Relaxed structures from a DFT study of one Ag atom on free-standing monolayer 1H-MoSe2 with two neighbouring empty Se columns

They can include metastable forms and reference structures, such as a clean host or a free molecule. Learned potentials proposed many of the starting structures, and made any amorphous part.

A slab (Mo27Se50), relaxed in r2SCAN+rVV10:
77
Lattice="14.8664 8.5831 0 -14.8664 8.5831 0 0 0 17" pbc="T T F"
Se 0.848 0.562 6.782
Se 4.195 4.305 6.827
Se -2.398 4.354 6.801
Se -10.921 7.232 6.82
Se -4.107 7.203 6.843
Se -0.768 7.169 6.841
Se 5.884 7.194 6.849
Se -2.408 10.05 6.843
Se 0.896 10.012 6.847
Se 4.193 10.025 6.843
Se -9.12 10.067 6.844
Se -5.738 10.063 6.847
Se 7.539 10.057 6.846
Se -0.685 12.939 6.824
Se 2.489 12.933 6.831
Se -2.192 15.814 6.828
Se 0.829 4.108 6.861
Se -5.739 4.333 6.852
Se 2.536 7.104 6.861
Se -7.483 7.22 6.872
Se 9.26 7.222 6.866
Se 10.978 10.077 6.862
Se -7.344 12.922 6.855
Se -4.001 12.932 6.854
Se 5.791 12.916 6.855
Mo 0.125 2.323 8.5
Mo 4.175 2.469 8.5
Mo -2.213 2.568 8.5
Mo 2.56 5.157 8.5
Mo -7.421 5.283 8.5
Mo -4.098 5.302 8.5
Mo -0.767 5.264 8.5
Mo 5.855 5.284 8.5
Mo -12.711 7.732 8.5
Mo -2.428 8.139 8.5
Mo 0.884 8.101 8.5
Mo 4.199 8.112 8.5
Mo -9.201 8.194 8.5
Mo -5.77 8.161 8.5
Mo 7.556 8.151 8.5
Mo 10.977 8.162 8.5
Mo -7.404 10.998 8.5
Mo -4.057 11.012 8.5
Mo -0.74 10.995 8.5
Mo 2.536 10.982 8.5
Mo 5.843 10.99 8.5
Mo 9.201 11.009 8.5
Mo -5.661 13.878 8.5
Mo -2.301 13.887 8.5
Mo 0.895 13.932 8.5
Mo 4.104 13.889 8.5
Mo -0.361 16.312 8.5
Se 0.829 4.109 10.138
Se -5.739 4.333 10.148
Se 2.537 7.104 10.139
Se -7.483 7.22 10.127
Se 9.26 7.222 10.133
Se 10.978 10.077 10.138
Se -7.344 12.922 10.144
Se -4.001 12.932 10.146
Se 5.791 12.916 10.145
Se 0.848 0.562 10.218
Se 4.195 4.305 10.172
Se -2.398 4.354 10.198
Se -10.921 7.232 10.18
Se -4.107 7.203 10.156
Se -0.768 7.169 10.158
Se 5.884 7.194 10.151
Se -2.408 10.05 10.156
Se 0.897 10.011 10.152
Se 4.193 10.025 10.157
Se -9.12 10.067 10.155
Se -5.738 10.063 10.152
Se 7.539 10.057 10.153
Se -0.685 12.939 10.176
Se 2.489 12.933 10.168
Se -2.193 15.814 10.172

A slab (Mo27Se50), relaxed in r2SCAN+rVV10:
77
Lattice="14.8664 8.5831 0 -14.8664 8.5831 0 0 0 17" pbc="T T F"
Se 0.686 4.22 6.794
Se -5.78 4.291 6.847
Se -2.478 4.304 6.822
Se -10.87 7.071 6.794
Se -4.165 7.194 6.849
Se -0.862 7.195 6.843
Se 0.824 10.018 6.847
Se 4.146 9.966 6.849
Se 7.503 9.986 6.845
Se -2.469 10.091 6.845
Se 10.943 10.074 6.849
Se 5.798 12.826 6.842
Se 2.487 12.872 6.822
Se -0.672 13.026 6.85
Se 1.682 0.974 6.901
Se 4.001 4.138 6.881
Se 7.433 4.294 6.863
Se 2.454 7.087 6.857
Se 5.808 7.1 6.86
Se -7.503 7.168 6.857
Se 9.257 7.211 6.878
Se 12.864 7.429 6.887
Se -9.284 9.982 6.881
Se -5.815 10.066 6.86
Se -3.995 12.997 6.878
Mo 3.824 2.211 8.5
Mo -2.255 2.486 8.5
Mo 0.32 2.461 8.5
Mo 2.378 5.148 8.5
Mo -7.447 5.235 8.5
Mo 5.73 5.176 8.5
Mo -4.149 5.269 8.5
Mo -0.88 5.277 8.5
Mo 9.155 5.288 8.5
Mo -12.577 7.633 8.499
Mo -9.221 8.071 8.5
Mo -5.828 8.14 8.5
Mo 0.808 8.103 8.5
Mo 4.134 8.053 8.5
Mo 7.511 8.091 8.5
Mo -2.502 8.167 8.5
Mo 11.01 8.208 8.5
Mo 14.598 8.433 8.5
Mo 2.487 10.942 8.5
Mo 5.82 10.92 8.5
Mo -7.52 10.961 8.5
Mo -4.106 11.045 8.5
Mo -0.791 11.037 8.5
Mo 9.161 10.966 8.5
Mo 4.128 13.769 8.5
Mo -2.255 14.017 8.5
Mo 1.025 13.973 8.5
Se 1.681 0.973 10.099
Se 4.001 4.138 10.119
Se 7.433 4.294 10.137
Se 2.454 7.088 10.143
Se 5.808 7.1 10.14
Se -7.503 7.168 10.143
Se 9.257 7.211 10.122
Se 12.864 7.429 10.113
Se -9.284 9.982 10.119
Se -5.815 10.066 10.14
Se -3.995 12.998 10.122
Se 0.686 4.22 10.206
Se -5.78 4.291 10.153
Se -2.478 4.304 10.178
Se -10.871 7.071 10.205
Se -4.165 7.194 10.151
Se -0.862 7.194 10.158
Se 0.824 10.018 10.153
Se 4.146 9.966 10.151
Se 7.503 9.986 10.155
Se -2.469 10.091 10.155
Se 10.943 10.074 10.151
Se 5.798 12.826 10.158
Se 2.487 12.872 10.178
Se -0.672 13.026 10.15

A slab (AgMo27Se50, net moment 1 μB), relaxed in r2SCAN+rVV10:
78
Lattice="14.8664 8.5831 0 -14.8664 8.5831 0 0 0 17" pbc="T T F"
Se -2.426 4.348 6.426
Se 0.872 0.53 6.484
Se 0.789 4.116 6.467
Se -5.754 4.33 6.483
Se 4.164 4.28 6.456
Se 7.498 4.332 6.485
Se 2.512 7.099 6.479
Se -10.933 7.21 6.473
Se -7.497 7.215 6.506
Se -4.125 7.207 6.469
Se -0.795 7.181 6.459
Se 5.862 7.18 6.474
Se 9.238 7.224 6.51
Se 0.876 10.029 6.477
Se 4.18 10.016 6.473
Se 7.521 10.05 6.479
Se -9.133 10.05 6.479
Se -5.754 10.065 6.48
Se -2.423 10.071 6.475
Se 10.952 10.076 6.5
Se -4.026 12.944 6.493
Se 2.517 12.92 6.462
Se 5.793 12.907 6.49
Se -0.701 12.981 6.503
Se -2.22 15.838 6.508
Mo 0.114 2.353 8.12
Mo 4.155 2.441 8.131
Mo -2.238 2.566 8.131
Mo 2.524 5.148 8.116
Mo -7.427 5.278 8.136
Mo -4.112 5.304 8.127
Mo -0.798 5.274 8.117
Mo 5.823 5.27 8.126
Mo -2.45 8.149 8.124
Mo 0.862 8.104 8.118
Mo 4.178 8.097 8.123
Mo 7.525 8.143 8.133
Mo -9.201 8.185 8.145
Mo -5.784 8.159 8.13
Mo -7.423 10.994 8.132
Mo -4.08 11.021 8.135
Mo -0.758 11.002 8.137
Mo 2.531 10.97 8.133
Mo 5.833 10.981 8.134
Mo 9.179 11.008 8.135
Mo -5.694 13.874 8.138
Mo -12.686 7.66 8.178
Mo 10.937 8.177 8.158
Mo -2.369 13.916 8.162
Mo 0.983 13.92 8.154
Mo 4.132 13.868 8.157
Mo -0.457 16.397 8.217
Se 0.789 4.135 9.763
Se -5.746 4.334 9.781
Se 4.156 4.289 9.791
Se 7.487 4.332 9.777
Se -2.416 4.359 9.823
Se 2.509 7.094 9.756
Se -7.483 7.215 9.767
Se -4.119 7.206 9.783
Se -0.791 7.177 9.776
Se 5.852 7.178 9.778
Se 9.213 7.219 9.774
Se 0.878 10.004 9.779
Se 4.182 10.001 9.785
Se 7.52 10.047 9.788
Se -9.13 10.062 9.79
Se -5.757 10.062 9.783
Se -2.428 10.054 9.786
Se 10.947 10.096 9.783
Se -4.049 12.927 9.795
Se -0.73 12.94 9.812
Se 2.535 12.88 9.835
Se 5.812 12.895 9.794
Se 0.958 0.684 9.869
Se -10.884 7.204 9.853
Se -2.285 15.816 9.863
Ag 0.816 15.26 10.574

A slab (AgMo27Se50, net moment 1 μB), relaxed in r2SCAN+rVV10:
78
Lattice="14.8664 8.5831 0 -14.8664 8.5831 0 0 0 17" pbc="T T F"
Se 0.812 0.55 6.434
Se -2.418 4.341 6.432
Se 4.155 4.327 6.392
Se -10.941 7.227 6.412
Se -4.12 7.185 6.444
Se -9.087 10.029 6.386
Se -5.745 10.044 6.441
Se -2.423 10.025 6.449
Se 4.167 10.012 6.443
Se -0.72 12.916 6.432
Se 2.459 12.917 6.426
Se 5.764 12.903 6.447
Se 0.796 4.065 6.51
Se -5.761 4.316 6.454
Se -0.785 7.136 6.465
Se 2.508 7.088 6.479
Se -7.496 7.198 6.467
Se 5.858 7.187 6.453
Se 9.236 7.203 6.481
Se 0.874 9.991 6.452
Se 7.517 10.047 6.454
Se 10.953 10.061 6.496
Se -7.38 12.903 6.462
Se -4.025 12.912 6.462
Se -2.207 15.796 6.459
Mo 4.321 2.515 8.096
Mo 2.534 5.144 8.121
Mo -0.798 5.24 8.143
Mo -7.447 5.265 8.094
Mo -4.129 5.295 8.109
Mo 5.81 5.279 8.102
Mo -12.716 7.693 8.098
Mo -5.78 8.144 8.094
Mo -2.447 8.117 8.11
Mo 0.861 8.091 8.114
Mo 4.178 8.106 8.106
Mo 7.529 8.141 8.108
Mo 10.948 8.138 8.126
Mo -9.21 8.185 8.088
Mo -7.418 10.957 8.094
Mo -4.073 10.988 8.103
Mo -0.76 10.972 8.107
Mo 2.512 10.971 8.101
Mo 5.814 10.98 8.099
Mo 9.165 11.001 8.115
Mo -5.689 13.853 8.106
Mo -2.329 13.86 8.119
Mo 0.866 13.907 8.101
Mo 4.077 13.875 8.091
Mo -0.376 16.271 8.136
Mo 0.106 2.305 8.161
Mo -2.299 2.572 8.154
Se 2.517 7.099 9.748
Se -7.501 7.201 9.713
Se 9.217 7.188 9.744
Se -7.383 12.894 9.738
Se 5.761 12.909 9.739
Se 0.816 4.106 9.781
Se -5.784 4.331 9.755
Se 4.17 4.317 9.819
Se -2.46 4.4 9.84
Se -10.924 7.223 9.768
Se -4.137 7.198 9.763
Se -0.786 7.167 9.779
Se 5.857 7.182 9.757
Se -9.088 10.021 9.799
Se -5.754 10.04 9.752
Se -2.427 10.03 9.764
Se 0.88 10.001 9.762
Se 4.168 10.018 9.76
Se 7.498 10.047 9.76
Se 10.889 10.036 9.79
Se -4.035 12.901 9.756
Se -0.707 12.91 9.784
Se 2.468 12.923 9.769
Se -2.224 15.781 9.804
Se -13.953 9.087 9.868
Ag -1.318 1.734 10.614

A slab (AgMo27Se50, net moment 1 μB), relaxed in r2SCAN+rVV10:
78
Lattice="14.8664 8.5831 0 -14.8664 8.5831 0 0 0 17" pbc="T T F"
Se 0.969 0.657 6.477
Se -2.432 4.319 6.546
Se -2.189 15.815 6.509
Se 0.749 4.188 6.567
Se 4.082 4.201 6.625
Se -5.767 4.307 6.578
Se 7.461 4.312 6.593
Se 2.483 7.091 6.604
Se 5.819 7.141 6.591
Se -10.892 7.18 6.554
Se -7.489 7.189 6.598
Se -4.137 7.186 6.581
Se -0.821 7.19 6.577
Se 9.219 7.204 6.587
Se -9.202 10.03 6.629
Se 0.851 10.015 6.593
Se 4.148 10.002 6.583
Se 7.503 10.021 6.573
Se -5.783 10.055 6.591
Se -2.45 10.063 6.589
Se 10.967 10.079 6.594
Se -4.031 12.94 6.6
Se 2.451 12.929 6.586
Se 5.771 12.882 6.588
Se -0.715 12.951 6.591
Mo -0.361 16.406 8.111
Mo 0.238 2.426 8.215
Mo -2.189 2.529 8.244
Mo 5.781 5.226 8.24
Mo -7.439 5.256 8.234
Mo -4.129 5.273 8.233
Mo -0.835 5.291 8.238
Mo 9.156 5.287 8.231
Mo -12.621 7.81 8.222
Mo -9.19 8.126 8.247
Mo -5.798 8.141 8.237
Mo -2.473 8.146 8.239
Mo 0.836 8.103 8.245
Mo 4.149 8.086 8.24
Mo 7.511 8.118 8.226
Mo 10.954 8.162 8.205
Mo -7.458 10.981 8.239
Mo -4.099 11.018 8.243
Mo 2.498 10.971 8.245
Mo 5.815 10.958 8.23
Mo 9.171 10.983 8.224
Mo 4.093 13.846 8.244
Mo -2.322 13.919 8.243
Mo 4.009 2.338 8.31
Mo 2.458 5.163 8.259
Mo -0.783 11.001 8.253
Mo 0.872 13.93 8.27
Se 2.051 1.268 9.729
Se -2.137 15.913 9.845
Se 0.725 4.208 9.92
Se 4.1 4.245 9.917
Se -5.764 4.298 9.88
Se -2.443 4.319 9.927
Se 7.468 4.318 9.882
Se 2.485 7.106 9.891
Se 5.833 7.149 9.881
Se -10.861 7.15 9.924
Se -7.479 7.179 9.877
Se -4.14 7.182 9.889
Se -0.827 7.187 9.903
Se 9.236 7.218 9.851
Se -9.162 10.03 9.904
Se 0.856 10.009 9.9
Se 4.163 10 9.892
Se 7.51 10.022 9.878
Se -5.782 10.053 9.889
Se -2.459 10.054 9.901
Se 10.956 10.063 9.857
Se -0.74 12.942 9.931
Se 2.478 12.899 9.92
Se 5.783 12.873 9.882
Se -4.04 12.954 9.879
Ag 0.846 15.66 10.523

A slab (AgMo27Se50, net moment 1 μB), relaxed in r2SCAN+rVV10:
78
Lattice="14.8664 8.5831 0 -14.8664 8.5831 0 0 0 17" pbc="T T F"
Se 2.166 1.264 6.603
Se -2.422 4.196 6.604
Se 0.761 4.153 6.604
Se 4.083 4.226 6.598
Se -5.773 4.281 6.598
Se 7.444 4.3 6.589
Se -4.132 7.137 6.593
Se -0.828 7.13 6.595
Se 2.469 7.113 6.593
Se 5.801 7.148 6.596
Se -10.929 7.186 6.616
Se -7.49 7.16 6.593
Se 9.201 7.193 6.61
Se -9.177 10.006 6.596
Se -5.793 10.024 6.59
Se -2.459 10.038 6.586
Se 0.831 10.021 6.587
Se 4.12 10.031 6.594
Se 7.478 10.018 6.597
Se 10.917 10.022 6.611
Se -4.061 12.926 6.594
Se 5.744 12.892 6.598
Se -0.745 12.99 6.587
Se 2.385 12.984 6.604
Se -2.166 15.873 6.579
Mo 3.998 2.311 8.246
Mo -7.453 5.247 8.245
Mo -4.114 5.216 8.248
Mo 2.445 5.186 8.247
Mo 5.768 5.221 8.238
Mo -9.175 8.109 8.243
Mo -5.804 8.103 8.239
Mo -2.476 8.113 8.242
Mo 0.824 8.098 8.243
Mo 4.127 8.101 8.241
Mo 7.486 8.108 8.244
Mo -7.471 10.966 8.235
Mo -4.113 10.996 8.236
Mo -0.799 11.01 8.239
Mo 2.452 11.004 8.243
Mo 5.789 10.973 8.245
Mo -5.735 13.849 8.238
Mo -2.38 13.914 8.245
Mo 4.062 13.862 8.249
Mo 0.785 14.081 8.249
Mo -2.261 2.312 8.264
Mo 0.572 2.276 8.275
Mo -0.822 5.207 8.257
Mo -12.698 7.975 8.265
Mo 10.919 8.141 8.257
Mo 9.151 10.96 8.251
Mo -0.537 16.532 8.276
Se 2.224 1.285 9.924
Se -2.438 4.216 9.902
Se 0.781 4.184 9.91
Se 4.093 4.232 9.885
Se -5.781 4.287 9.896
Se 7.445 4.297 9.883
Se -4.136 7.146 9.891
Se -0.829 7.145 9.899
Se 2.473 7.119 9.892
Se 5.799 7.144 9.884
Se -10.912 7.18 9.893
Se -7.486 7.164 9.891
Se 9.188 7.181 9.883
Se -9.166 10.01 9.883
Se -5.793 10.026 9.881
Se -2.462 10.042 9.89
Se 0.828 10.021 9.894
Se 4.118 10.028 9.891
Se 7.47 10.015 9.896
Se 10.894 10.018 9.905
Se -4.068 12.918 9.882
Se 5.746 12.89 9.893
Se -0.748 12.976 9.897
Se 2.385 12.979 9.89
Se -2.193 15.823 9.956
Ag -0.837 1.214 10.421

A slab (AgMo27Se50, net moment 1 μB), relaxed in r2SCAN+rVV10:
78
Lattice="14.8664 8.5831 0 -14.8664 8.5831 0 0 0 17" pbc="T T F"
Se 4.205 4.423 6.636
Se -2.39 4.339 6.737
Se 7.52 4.353 6.729
Se 5.878 7.24 6.741
Se -9.047 10.032 6.661
Se -5.707 10.036 6.719
Se -2.393 10.023 6.748
Se -4.015 12.907 6.736
Se -0.695 12.923 6.74
Se -2.242 15.782 6.74
Se 0.772 0.538 6.8
Se -5.749 4.34 6.773
Se -0.76 7.131 6.769
Se 2.526 7.125 6.779
Se -7.502 7.213 6.794
Se -4.101 7.183 6.752
Se 9.232 7.231 6.756
Se -11.013 7.284 6.817
Se 0.896 10.009 6.768
Se 4.179 10.053 6.76
Se 7.522 10.088 6.761
Se 10.962 10.081 6.785
Se 5.753 12.948 6.79
Se 2.465 12.952 6.773
Se 0.847 4.029 6.86
Mo 4.382 2.622 8.316
Mo -0.763 5.239 8.445
Mo 2.585 5.18 8.411
Mo -7.433 5.288 8.423
Mo -4.103 5.299 8.422
Mo 5.846 5.316 8.371
Mo -2.426 8.118 8.412
Mo 0.877 8.102 8.421
Mo 4.195 8.137 8.41
Mo -9.21 8.213 8.415
Mo -5.763 8.156 8.398
Mo 7.542 8.17 8.401
Mo 10.931 8.15 8.406
Mo -7.37 10.983 8.354
Mo -4.057 10.99 8.388
Mo -0.747 10.982 8.415
Mo 2.524 10.991 8.428
Mo 5.825 11.01 8.422
Mo 9.185 11.017 8.421
Mo -2.339 13.843 8.403
Mo -5.67 13.876 8.377
Mo 0.855 13.914 8.446
Mo -0.447 16.251 8.448
Mo 0.063 2.266 8.534
Mo -2.252 2.563 8.451
Mo -12.789 7.742 8.533
Mo 4.068 13.91 8.452
Se -7.484 7.232 10.033
Se 5.88 7.204 10.049
Se 9.222 7.207 10.032
Se -9.046 10.102 10.049
Se -5.735 10.06 10.041
Se -7.35 12.919 10.005
Se -4.04 12.9 10.039
Se 0.859 4.124 10.097
Se -5.751 4.339 10.071
Se 4.206 4.349 10.105
Se -2.417 4.359 10.139
Se 2.539 7.124 10.051
Se -4.113 7.203 10.069
Se -0.77 7.161 10.083
Se -2.418 10.034 10.061
Se 0.886 10.007 10.076
Se 4.185 10.036 10.08
Ag -12.187 10.119 10.053
Se 7.523 10.066 10.068
Se 10.94 10.058 10.068
Se -0.727 12.912 10.103
Se 2.463 12.929 10.112
Se 5.777 12.93 10.074
Se -2.307 15.743 10.085
Se -10.912 7.243 10.151
Se 0.409 0.442 10.364

A slab (AgMo27Se50, net moment 1 μB), relaxed in r2SCAN+rVV10:
78
Lattice="14.8664 8.5831 0 -14.8664 8.5831 0 0 0 17" pbc="T T F"
Se 0.722 4.2 6.545
Se -13.57 9.309 6.519
Se 4.047 4.166 6.632
Se -5.774 4.302 6.61
Se -2.457 4.269 6.594
Se -10.87 7.103 6.571
Se 2.469 7.083 6.614
Se 5.815 7.12 6.607
Se -7.493 7.176 6.621
Se -4.145 7.179 6.604
Se -0.842 7.174 6.599
Se 9.23 7.212 6.622
Se -9.228 10.001 6.638
Se 0.84 10.016 6.613
Se 4.153 9.979 6.608
Se 7.499 10.005 6.606
Se -5.786 10.056 6.607
Se -2.451 10.076 6.605
Se 10.918 10.076 6.625
Se -7.411 12.885 6.607
Se 2.502 12.89 6.597
Se 5.797 12.851 6.615
Se -4.004 12.981 6.626
Se -0.679 13.007 6.637
Se 12.792 7.411 6.672
Mo 0.357 2.413 8.228
Mo 5.759 5.199 8.247
Mo -12.598 7.676 8.249
Mo -7.477 10.969 8.249
Mo 3.947 2.279 8.298
Mo -2.263 2.435 8.277
Mo 2.415 5.141 8.256
Mo -7.437 5.246 8.267
Mo -4.13 5.261 8.261
Mo -0.851 5.256 8.255
Mo 9.154 5.289 8.251
Mo -9.196 8.103 8.268
Mo -5.805 8.137 8.256
Mo -2.484 8.148 8.255
Mo 0.822 8.093 8.258
Mo 4.144 8.06 8.255
Mo 7.503 8.099 8.256
Mo 10.935 8.201 8.264
Mo 14.47 8.502 8.268
Mo 2.503 10.945 8.267
Mo 5.82 10.936 8.263
Mo -4.097 11.033 8.255
Mo -0.784 11.017 8.269
Mo 9.153 10.981 8.266
Mo 4.137 13.796 8.28
Mo 1.009 13.927 8.296
Mo -2.295 13.976 8.266
Se 1.991 1.173 9.764
Se 0.717 4.197 9.946
Se 4.061 4.193 9.9
Se -5.769 4.304 9.918
Se -2.459 4.281 9.932
Se 7.452 4.302 9.889
Se 2.47 7.083 9.896
Se 5.815 7.113 9.897
Se -7.482 7.18 9.904
Se -4.144 7.185 9.909
Se -0.843 7.172 9.912
Se 9.219 7.202 9.889
Se 12.75 7.387 9.886
Se -9.199 10.011 9.903
Se 0.841 10.001 9.914
Se 4.158 9.966 9.914
Se 7.497 9.997 9.916
Se -5.789 10.061 9.898
Se -2.462 10.067 9.913
Se 10.904 10.072 9.92
Se 5.809 12.843 9.927
Se -4.02 12.975 9.885
Se -0.713 12.981 9.935
Se -10.854 7.116 9.958
Se 2.512 12.853 9.957
Ag 0.683 15.667 10.481

A slab (AgMo27Se50, net moment 1 μB), relaxed in r2SCAN+rVV10:
78
Lattice="14.8664 8.5831 0 -14.8664 8.5831 0 0 0 17" pbc="T T F"
Se 0.979 0.656 6.592
Se 0.747 4.217 6.64
Se -10.912 7.179 6.64
Se -2.144 15.817 6.627
Se 4.083 4.21 6.703
Se -5.763 4.307 6.679
Se -2.429 4.319 6.66
Se 7.465 4.313 6.672
Se 2.486 7.104 6.685
Se 5.828 7.149 6.669
Se -7.501 7.188 6.684
Se -4.14 7.185 6.675
Se -0.825 7.185 6.677
Se 9.235 7.206 6.677
Se -9.204 10.027 6.701
Se -5.787 10.05 6.672
Se 0.852 10.01 6.671
Se 4.151 10.009 6.664
Se 7.512 10.025 6.664
Se -2.452 10.056 6.671
Se 10.972 10.079 6.707
Se -4.029 12.933 6.678
Se -0.709 12.945 6.668
Se 2.443 12.929 6.661
Se 5.772 12.883 6.669
Mo 0.322 2.454 8.306
Mo 2.455 5.175 8.338
Mo 5.785 5.232 8.316
Mo -7.447 5.258 8.322
Mo -4.126 5.279 8.334
Mo -0.83 5.287 8.346
Mo -12.658 7.759 8.307
Mo -9.205 8.129 8.329
Mo -5.809 8.14 8.322
Mo -2.477 8.149 8.33
Mo 0.839 8.108 8.332
Mo 4.156 8.093 8.319
Mo 7.517 8.117 8.312
Mo 10.964 8.155 8.308
Mo -7.463 10.98 8.317
Mo -4.102 11.012 8.324
Mo -0.779 10.995 8.33
Mo 2.494 10.974 8.323
Mo 5.816 10.961 8.314
Mo 9.168 10.98 8.327
Mo 4.087 13.841 8.319
Mo -5.704 13.865 8.312
Mo -2.324 13.897 8.324
Mo 0.87 13.961 8.336
Mo -0.332 16.38 8.25
Mo 4.019 2.335 8.383
Mo -2.247 2.531 8.376
Se 2.097 1.248 9.805
Se 9.235 7.207 9.941
Se 0.761 4.236 10.019
Se 4.109 4.245 9.988
Se -5.777 4.305 9.975
Se 7.467 4.316 9.959
Se -2.457 4.35 10.035
Se -10.895 7.144 10.006
Se 2.496 7.116 9.971
Se -7.497 7.182 9.962
Se -4.15 7.195 9.982
Se -0.824 7.2 9.997
Se 5.836 7.15 9.962
Se -9.164 10.026 9.985
Se 0.859 10.016 9.983
Se 4.159 10.009 9.972
Se 7.5 10.018 9.969
Se -5.79 10.054 9.97
Se -2.457 10.061 9.985
Se 10.926 10.05 9.977
Se -4.039 12.94 9.962
Se -0.715 12.944 10
Se 2.454 12.919 9.993
Se 5.771 12.877 9.966
Se -2.151 15.844 9.975
Ag -0.881 1.098 10.408

A slab (AgMo27Se50, net moment 1 μB), relaxed in r2SCAN+rVV10:
78
Lattice="14.8664 8.5831 0 -14.8664 8.5831 0 0 0 17" pbc="T T F"
Se 2.639 12.878 6.74
Se -2.437 4.297 6.833
Se 0.765 4.262 6.804
Se 7.368 4.294 6.842
Se 5.771 7.142 6.842
Se -4.122 7.209 6.846
Se -0.832 7.214 6.844
Se 2.454 7.173 6.84
Se 12.425 7.242 6.822
Se 4.173 10.014 6.847
Se 0.832 10.119 6.848
Se -4.219 12.883 6.783
Se 5.858 12.885 6.845
Se 4.04 4.225 6.852
Se -5.734 4.322 6.855
Se -10.863 7.153 6.86
Se -7.472 7.183 6.851
Se 9.109 7.192 6.868
Se -12.688 9.805 6.913
Se -9.193 10.009 6.852
Se -5.823 10.036 6.853
Se 7.491 10.029 6.854
Se -2.438 10.14 6.85
Se 10.879 10.087 6.856
Se -0.699 13.234 6.903
Mo 3.981 2.302 8.5
Mo 0.629 2.435 8.493
Mo -2.336 2.464 8.52
Mo 2.41 5.24 8.482
Mo 5.713 5.225 8.493
Mo 9.047 5.241 8.498
Mo -7.395 5.271 8.507
Mo -4.085 5.29 8.5
Mo -0.826 5.274 8.495
Mo -12.587 7.791 8.539
Mo -9.157 8.117 8.509
Mo -5.803 8.129 8.5
Mo 4.129 8.104 8.495
Mo 7.434 8.113 8.502
Mo -2.474 8.197 8.494
Mo 0.82 8.178 8.49
Mo 10.78 8.204 8.51
Mo -7.511 10.972 8.498
Mo -4.151 11.027 8.493
Mo 2.53 10.997 8.498
Mo 5.832 10.979 8.506
Mo 9.157 10.996 8.505
Mo -0.781 11.139 8.491
Mo 4.202 13.828 8.511
Mo -2.702 13.862 8.493
Mo 1.261 13.864 8.492
Mo -0.61 15.428 8.474
Ag -0.688 0.585 9.859
Se 4.036 4.237 10.132
Se -0.829 7.217 10.139
Se 2.45 7.164 10.14
Se 9.099 7.184 10.139
Se -12.665 9.845 10.145
Se -5.82 10.04 10.141
Se -2.435 10.141 10.134
Se 0.827 10.114 10.139
Se -0.69 13.228 10.068
Se -5.73 4.324 10.157
Se -2.428 4.308 10.175
Se 0.773 4.263 10.164
Se 7.365 4.295 10.15
Se -10.843 7.147 10.183
Se 5.765 7.138 10.151
Se -7.464 7.185 10.16
Se -4.117 7.212 10.151
Se 12.384 7.178 10.208
Se -9.191 10.018 10.152
Se 4.167 10.007 10.153
Se 7.489 10.024 10.157
Se 10.876 10.09 10.168
Se -4.22 12.874 10.207
Se 5.86 12.88 10.171
Se 2.627 12.876 10.26

A slab (AgMo27Se50, net moment 1 μB), relaxed in r2SCAN+rVV10:
78
Lattice="14.8664 8.5831 0 -14.8664 8.5831 0 0 0 17" pbc="T T F"
Ag -0.878 1.099 6.592
Se 0.761 4.236 6.981
Se 4.109 4.244 7.012
Se -5.777 4.306 7.025
Se 7.467 4.316 7.041
Se -2.457 4.351 6.964
Se -10.895 7.144 6.994
Se 2.496 7.116 7.029
Se -7.497 7.183 7.038
Se -4.15 7.196 7.018
Se -0.824 7.2 7.003
Se 5.836 7.15 7.038
Se -9.165 10.026 7.015
Se 0.859 10.016 7.017
Se 4.159 10.009 7.028
Se 7.5 10.018 7.031
Se -5.79 10.054 7.029
Se -2.457 10.062 7.014
Se 10.926 10.051 7.022
Se -4.039 12.941 7.038
Se -0.715 12.944 7
Se 2.453 12.919 7.008
Se 5.77 12.877 7.034
Se -2.149 15.846 7.025
Se 9.236 7.207 7.058
Se 2.096 1.246 7.194
Mo 4.018 2.334 8.616
Mo -2.248 2.532 8.624
Mo 0.324 2.454 8.694
Mo 2.454 5.175 8.662
Mo 5.785 5.232 8.684
Mo -7.447 5.258 8.678
Mo -4.126 5.279 8.665
Mo -0.83 5.288 8.653
Mo -12.658 7.759 8.693
Mo -9.205 8.129 8.671
Mo -5.809 8.14 8.677
Mo -2.477 8.149 8.669
Mo 0.839 8.108 8.668
Mo 4.157 8.093 8.681
Mo 7.517 8.117 8.687
Mo 10.965 8.155 8.692
Mo -7.463 10.98 8.683
Mo -4.101 11.013 8.676
Mo -0.779 10.995 8.67
Mo 2.494 10.974 8.678
Mo 5.816 10.961 8.685
Mo 9.168 10.98 8.672
Mo 4.087 13.841 8.681
Mo -5.704 13.865 8.687
Mo -2.323 13.898 8.676
Mo 0.87 13.961 8.664
Mo -0.331 16.382 8.75
Se 4.082 4.21 10.297
Se -5.763 4.307 10.321
Se -2.429 4.32 10.34
Se 7.465 4.314 10.328
Se 2.486 7.104 10.315
Se 5.828 7.149 10.331
Se -7.501 7.188 10.316
Se -4.141 7.185 10.325
Se -0.825 7.185 10.323
Se 9.236 7.206 10.323
Se -9.204 10.027 10.299
Se 0.852 10.01 10.329
Se 4.152 10.009 10.336
Se 7.512 10.025 10.336
Se -5.787 10.05 10.327
Se -2.452 10.057 10.329
Se 10.97 10.08 10.292
Se -4.028 12.934 10.322
Se -0.71 12.946 10.332
Se 2.443 12.929 10.339
Se 5.772 12.883 10.331
Se 0.982 0.657 10.408
Se 0.746 4.217 10.359
Se -10.912 7.179 10.361
Se -2.143 15.817 10.373
